Relaxed surfaces of Ta4Nb4Ru (I4/mmm)

Miller indices refer to the conventional cell with roughly a = 9.8 Å, c = 3.3 Å. A slab's termination, or an adsorbate's site, needn't be the most stable one. Unless it was free, the lattice is the bulk crystal's, which may come from another functional.

A (110) slab (8 Nb, 2 Ru and 8 Ta atoms), relaxed in r2SCAN+rVV10:
18
Lattice="3.2405 0 0 1.6202 6.9182 0 0 0 26.4153" pbc="T T F"
Nb 3.241 2.327 7.484
Nb 1.62 4.591 7.484
Ta 1.62 0 7.614
Ru 0 0 9.739
Ta 1.62 2.256 9.747
Ta 3.24 4.662 9.747
Ta 1.62 0 12.004
Nb 3.241 2.292 12.047
Nb 1.62 4.627 12.047
Ta 0 0 14.411
Nb 1.62 2.292 14.368
Nb 3.24 4.627 14.368
Ru 1.62 0 16.676
Ta 3.24 2.256 16.669
Ta 1.62 4.662 16.669
Ta 0 0 18.801
Nb 1.62 2.327 18.931
Nb 3.24 4.591 18.931

A (301) slab (20 Nb, 5 Ru and 20 Ta atoms), relaxed in r2SCAN+rVV10:
45
Lattice="8.4551 0 0 2.7943 7.98 0 0 0 24.1567" pbc="T T F"
Nb 5.667 4.02 7.467
Nb 8.506 3.995 7.513
Nb 6.582 6.708 7.513
Nb 9.376 6.651 7.454
Ta 7.566 1.263 7.592
Ta 4.631 1.369 7.55
Ta 2.823 3.918 7.55
Ta 3.693 6.724 7.592
Ru 1.853 1.314 7.72
Ta 2.786 0.021 9.762
Ta 0.941 2.622 9.762
Nb 3.786 2.686 9.781
Nb 6.594 2.676 9.758
Nb 4.704 5.339 9.758
Nb 7.522 5.336 9.756
Ta 10.32 5.379 9.799
Ta 8.487 7.962 9.799
Ru 11.214 7.955 9.783
Nb 1.865 1.323 12.08
Nb 4.704 1.34 12.078
Ta 7.516 1.282 12.06
Nb 2.82 3.997 12.078
Nb 5.658 4.014 12.077
Ta 8.463 4.055 12.097
Ta 6.624 6.647 12.097
Ta 3.694 6.67 12.06
Ru 9.387 6.658 12.078
Nb 0.001 0.001 14.401
Nb 3.738 2.651 14.376
Ta 6.583 2.715 14.394
Nb 9.385 2.661 14.399
Ta 4.738 5.316 14.394
Ru 7.559 5.362 14.374
Ta 10.286 5.355 14.358
Ta 8.453 7.938 14.358
Nb 5.614 7.978 14.399
Ru 5.671 4.023 16.436
Nb 7.472 1.342 16.644
Ta 4.701 1.419 16.606
Ta 2.893 3.968 16.606
Ta 8.412 4.074 16.564
Nb 3.736 6.609 16.644
Ta 6.625 6.593 16.564
Nb 1.857 1.317 16.69
Nb 9.397 6.666 16.703

A (310) slab (32 Nb, 8 Ru and 32 Ta atoms), relaxed in r2SCAN+rVV10:
72
Lattice="6.4809 0 0 1.6202 15.4696 0 0 0 27.2757" pbc="T T F"
Nb 3.232 10.335 7.646
Nb 6.487 10.339 7.642
Ru 1.62 15.345 7.741
Ta 1.617 8.347 8.549
Ta 4.861 8.365 8.55
Ta 3.159 13.494 8.54
Ta 6.558 13.494 8.538
Nb 6.482 3.101 8.676
Nb 3.241 3.156 8.656
Nb 3.242 6.264 9.421
Nb 6.478 6.256 9.417
Ta 1.6 0.992 9.468
Ta 4.881 0.99 9.468
Ta 1.619 11.294 9.599
Ta 4.86 11.317 9.576
Nb 1.622 4.142 10.498
Nb 4.859 4.141 10.498
Ru 3.242 9.274 10.55
Ru 6.476 9.274 10.544
Nb 4.86 14.452 10.496
Nb 1.619 14.447 10.605
Ta 1.621 7.282 11.524
Ta 4.858 7.282 11.524
Ta 3.241 2.107 11.612
Ta 6.481 2.109 11.634
Nb 3.239 12.358 11.603
Nb 6.481 12.359 11.6
Nb 1.619 0.027 12.622
Nb 4.862 0.027 12.622
Ta 3.241 5.117 12.615
Ta 6.48 5.117 12.596
Ta 1.622 10.281 12.587
Ta 4.858 10.287 12.578
Ru 1.631 3.094 13.639
Ru 4.85 3.094 13.637
Nb 3.24 8.246 13.616
Nb 6.481 8.247 13.599
Nb 1.62 13.411 13.677
Nb 4.861 13.411 13.66
Ta 3.24 1.071 14.661
Ta 6.482 1.07 14.68
Nb 1.619 6.161 14.654
Nb 4.862 6.161 14.653
Ta 3.243 11.37 14.698
Ta 6.479 11.377 14.688
Ta 6.481 4.079 15.642
Ta 3.24 4.081 15.663
Nb 1.62 9.299 15.676
Nb 4.862 9.3 15.673
Ta 3.243 14.375 15.752
Ta 6.481 14.376 15.752
Nb 6.482 7.211 16.67
Ru 1.625 12.384 16.731
Ru 4.859 12.383 16.726
Nb 1.622 2.047 16.778
Nb 4.859 2.045 16.778
Nb 3.241 7.206 16.78
Ta 3.241 10.34 17.699
Ta 6.482 10.363 17.677
Ta 1.6 5.197 17.808
Ta 4.881 5.195 17.807
Nb 1.623 15.402 17.859
Nb 4.859 15.393 17.854
Nb 3.24 3.031 18.62
Nb 6.48 3.087 18.6
Ta 1.543 8.163 18.738
Ta 4.942 8.164 18.736
Ta 3.24 13.293 18.726
Ta 6.484 13.311 18.727
Ru 6.481 6.313 19.535
Nb 1.615 11.318 19.634
Nb 4.869 11.323 19.63

A (211) slab (16 Nb, 4 Ru and 16 Ta atoms), relaxed in r2SCAN+rVV10:
36
Lattice="7.1054 0 0 -1.1084 8.3821 0 0 0 24.4717" pbc="T T F"
Nb 3.034 0.255 7.583
Nb 2.409 3.057 7.59
Ta 2.053 5.934 7.658
Ta -0.022 3.806 8.331
Ta 0.385 0.849 8.407
Ru -0.321 6.568 8.549
Nb 4.873 1.587 9.128
Nb 4.484 4.387 9.097
Ta 4.168 7.221 9.163
Nb 2.234 2.156 10.061
Nb 1.885 4.953 10.086
Ta 1.476 7.759 10.107
Ru 7.081 0.007 10.928
Ta 6.719 2.725 10.938
Ta 6.352 5.609 10.904
Ta 4.566 0.581 11.832
Nb 4.139 3.362 11.779
Nb 3.773 6.17 11.798
Ta 1.8 1.2 12.64
Nb 1.485 3.994 12.673
Nb 1.119 6.802 12.693
Ru 6.39 1.774 13.544
Ta 5.644 7.438 13.533
Ta 6.011 4.555 13.568
Ta 3.782 2.404 14.365
Nb 3.373 5.21 14.385
Nb 3.024 8.007 14.41
Nb 1.493 0.194 15.344
Ta 1.091 2.943 15.308
Nb 0.774 5.777 15.374
Ru 5.579 3.595 15.923
Ta 5.982 0.932 16.065
Ta 5.28 6.358 16.141
Ta 3.205 4.229 16.814
Nb 3.332 1.527 16.889
Nb 2.849 7.106 16.882

A (631) slab (32 Nb, 8 Ru and 32 Ta atoms), relaxed in r2SCAN+rVV10:
72
Lattice="8.4551 0 0 0.072 13.7922 0 0 0 24.3175" pbc="T T F"
Nb 8.301 11.432 7.539
Nb 2.607 2.209 7.608
Ta 8.289 2.227 7.591
Nb 5.568 2.403 7.613
Ta 8.313 6.965 7.636
Nb 5.687 11.515 7.621
Ta 2.799 7.133 7.705
Ru 5.616 6.936 7.78
Ta 2.705 11.406 7.822
Nb 0.98 4.588 8.714
Nb 3.785 4.568 8.737
Nb 6.606 0.014 8.786
Ta 6.63 4.66 8.772
Ta 0.994 9.236 8.837
Ta 6.536 9.155 8.799
Nb 3.865 13.782 8.796
Ru 3.736 9.238 8.908
Ta 1.032 13.749 8.855
Nb 1.855 2.288 10.141
Nb 4.686 2.301 10.124
Ta 4.727 6.909 10.106
Ta 4.738 11.501 10.136
Ta 7.497 2.26 10.211
Nb 1.915 6.9 10.155
Nb 7.561 6.894 10.177
Ru 1.914 11.519 10.18
Ta 7.605 11.523 10.167
Ta 5.672 0.041 11.534
Ta 5.656 4.547 11.517
Nb 0.027 4.577 11.503
Nb 2.843 4.585 11.494
Ta 2.85 9.23 11.462
Nb 5.66 9.2 11.502
Nb 8.502 9.223 11.528
Ta 2.827 13.769 11.506
Ru 8.52 13.784 11.503
Ta 0.92 2.253 12.784
Ta 3.837 2.317 12.812
Ru 6.6 2.302 12.814
Nb 1.004 6.886 12.816
Nb 6.617 6.863 12.79
Ta 1.008 11.539 12.801
Nb 3.821 11.501 12.823
Nb 6.637 11.509 12.814
Ta 3.814 6.856 12.856
Ta 7.55 0.033 14.106
Ru 4.75 4.567 14.137
Nb 7.558 9.192 14.141
Nb 4.737 0.006 14.177
Ta 1.926 4.585 14.182
Ta 7.515 4.563 14.151
Ta 1.938 9.177 14.211
Nb 4.749 9.186 14.162
Nb 1.979 13.785 14.194
Ru 2.928 6.848 15.41
Nb 2.799 2.304 15.522
Ta 5.632 2.336 15.462
Nb 8.441 2.279 15.531
Ta 0.129 6.931 15.519
Ta 5.67 6.85 15.481
Ta 8.49 11.426 15.545
Nb 2.879 11.518 15.58
Nb 5.685 11.498 15.604
Ta 3.959 4.68 16.496
Ru 1.049 9.15 16.538
Ta 3.865 8.953 16.613
Nb 3.985 0.085 16.709
Ta 6.758 0.067 16.727
Nb 0.977 4.571 16.696
Ta 6.806 9.121 16.681
Nb 1.096 13.683 16.705
Nb 6.818 4.653 16.779

A (210) slab (20 Nb, 5 Ru and 20 Ta atoms), relaxed in r2SCAN+rVV10:
45
Lattice="3.2405 0 0 0 21.8773 0 0 0 25.1189" pbc="T T F"
Nb 0 1.442 7.646
Ta 0 8.464 7.645
Nb 0 16 7.696
Ta 1.62 13.891 8.208
Ru 1.62 6.575 8.313
Ta 1.62 21.222 8.299
Ta 0 4.476 8.789
Nb 0 11.749 8.826
Nb 0 19.041 8.862
Nb 1.62 9.473 9.578
Nb 1.62 16.803 9.646
Ta 1.62 2.154 9.681
Ta 0 7.237 10.339
Ru 0 21.874 10.397
Ta 0 14.617 10.456
Nb 1.62 5.072 11.08
Nb 1.62 12.409 11.086
Ta 1.62 19.775 11.098
Nb 0 2.919 11.811
Nb 0 10.218 11.79
Ta 0 17.486 11.851
Ta 1.62 0.716 12.533
Ta 1.62 8.035 12.586
Ru 1.62 15.314 12.559
Nb 0 5.832 13.308
Ta 0 13.142 13.268
Nb 0 20.41 13.329
Nb 1.62 3.679 14.039
Ta 1.62 10.854 14.021
Nb 1.62 18.219 14.033
Ru 0 8.754 14.722
Ta 0 16.012 14.663
Ta 0 1.514 14.78
Ta 1.62 6.597 15.438
Nb 1.62 13.826 15.473
Nb 1.62 21.156 15.541
Ta 0 4.275 16.33
Nb 0 11.587 16.257
Nb 0 18.879 16.293
Ru 1.62 2.176 16.806
Ta 1.62 9.406 16.82
Ta 1.62 16.737 16.911
Nb 0 14.629 17.423
Ta 0 0.287 17.474
Nb 0 7.309 17.473

A (332) slab (32 Nb, 8 Ru and 32 Ta atoms), relaxed in r2SCAN+rVV10:
72
Lattice="8.4551 0 0 0 13.8364 0 0 0 24.2516" pbc="T T F"
Ta 4.596 0 7.644
Nb 7.705 4.571 7.554
Nb 4.939 4.794 7.565
Nb 4.939 9.042 7.565
Nb 7.705 9.265 7.554
Ta 7.598 0 7.732
Ta 1.933 4.826 7.684
Ta 1.933 9.011 7.684
Ru 1.831 0 7.782
Nb 3.75 2.353 8.718
Nb 3.75 11.484 8.718
Ta 0.916 2.27 8.775
Nb 6.566 2.313 8.763
Ta 3.787 6.918 8.818
Ta 6.716 6.918 8.834
Nb 6.566 11.523 8.763
Ta 0.916 11.566 8.775
Ru 0.979 6.918 8.911
Ta 2.758 0 10.095
Nb 2.865 4.603 10.102
Nb 5.708 4.616 10.099
Nb 2.865 9.234 10.102
Nb 5.708 9.221 10.099
Ta 5.654 0 10.169
Ru 8.391 0 10.163
Ta 0.034 4.626 10.154
Ta 0.034 9.21 10.154
Ta 7.526 2.232 11.482
Nb 1.889 2.294 11.474
Nb 4.707 2.312 11.458
Ta 1.868 6.918 11.459
Ta 4.788 6.918 11.497
Ru 7.556 6.918 11.461
Nb 1.889 11.542 11.474
Nb 4.707 11.524 11.458
Ta 7.526 11.604 11.482
Ta 0.873 0 12.755
Ta 3.793 0 12.793
Ru 6.559 0 12.791
Nb 0.953 4.606 12.793
Nb 3.772 4.624 12.778
Ta 6.59 4.686 12.769
Nb 0.953 9.23 12.793
Nb 3.772 9.213 12.778
Ta 6.59 9.15 12.769
Nb 2.796 2.315 14.15
Ta 5.626 2.292 14.097
Ta 0.007 6.918 14.082
Ru 5.725 6.918 14.089
Nb 2.796 11.521 14.15
Ta 5.626 11.544 14.097
Nb 8.407 2.303 14.153
Ta 2.902 6.918 14.156
Nb 8.407 11.534 14.153
Ru 4.682 0 15.34
Ta 1.874 0 15.434
Ta 7.4 0 15.417
Nb 1.911 4.566 15.534
Ta 4.745 4.648 15.477
Nb 7.55 4.605 15.489
Ta 4.745 9.188 15.477
Nb 7.55 9.231 15.489
Nb 1.911 9.271 15.534
Ru 3.83 6.918 16.469
Ta 6.518 6.918 16.519
Ta 3.728 2.092 16.568
Ta 1.065 6.918 16.607
Ta 3.728 11.744 16.568
Nb 0.722 2.124 16.687
Nb 6.411 2.347 16.697
Nb 6.411 11.489 16.697
Nb 0.722 11.712 16.687
